Computed properties of FeZnZr2O6 (R3)

This crystal was derived from FeZnSn2O6 (R3; itself a constructed crystal) by replacing Sn by Zr.

Method
We optimised the atoms and lattice with plane-wave r2SCAN in VASP, keeping the symmetry. We then ran the hybrid HSE06 (VASP) on the result. For comparison we relaxed it with PBEsol (GPAW).

Computing times, on virtual CPUs of a shared Intel Xeon server
Method | k-points | One run
r2SCAN (VASP) | 7×7×7 | not given
PBEsol (GPAW) | 7×7×7 | 3.5 min on 8 CPUs
HSE06 (VASP) | 4×4×4 | not given
PBEsol+DMFT (w2dynamics) | 8×8×8 | not given
One run is the wall time to compute the 10-atom cell from scratch, at fixed geometry with those k-points, plus any analysis of its bands, orbitals and charges, which differs between methods. DMFT's k-points and times are for primitive cells, which can have fewer atoms, and one run covers its bands and all the iterations of its loop.

The spins were started parallel, and another order may lie lower.

Structure
The crystal is trigonal (R3). Its primitive cell in extended XYZ format, in Å:
10
Lattice="2.7005 1.5592 4.6446 -2.7005 1.5592 4.6446 0 -3.1183 4.6446" pbc="T T T"
O -1.647 0.023 8.582
O 0.843 1.415 8.582
O 0.804 -1.438 8.582
O 1.859 0.158 6.292
O -0.792 -1.689 6.292
O -1.067 1.531 6.292
Fe 0 0 10.051
Zn 0 0 0.041
Zr 0 0 7.122
Zr 0 0 3.085

Zr has 6 O at 2.04 to 2.20 Å; Zn has 6 O at 2.04 to 2.29 Å; Fe has 6 O at 2.11 to 2.21 Å.

Stability
At 0 K, the machine-learned potential PET-OMat-S finds no imaginary vibration in a supercell of 80 atoms.

Properties
Property | r2SCAN | HSE06 | PBEsol
Band gap (eV) | 0.74 | 3.00 | 0.00
Formation energy (eV/atom) | −2.754 | n/a | −2.457
Spin moment per atom (μB) | 0.40 | 0.40 | 0.40
Volume per atom (Å³) | 11.73 | n/a | 11.49
Harmonic-mean electron mass (m_e) | 3.305 | n/a | n/a

In r2SCAN the valence edge is mainly Fe d; the conduction edge is mainly Fe d. Dynamical mean-field theory (PBEsol+DMFT in w2dynamics; U = 7.2 eV and J = 0.82 eV on Fe d; a static U of 8 eV on O p) describes the paramagnet at 600 K. Such results depend on U and J, and a gap is typically 0.6 eV off. The paramagnet is an insulator, whose states are 92% Fe d just below the gap and 2% just above. It has a gap of about 2.3 eV and unscreened d moments of up to 3.9 μB.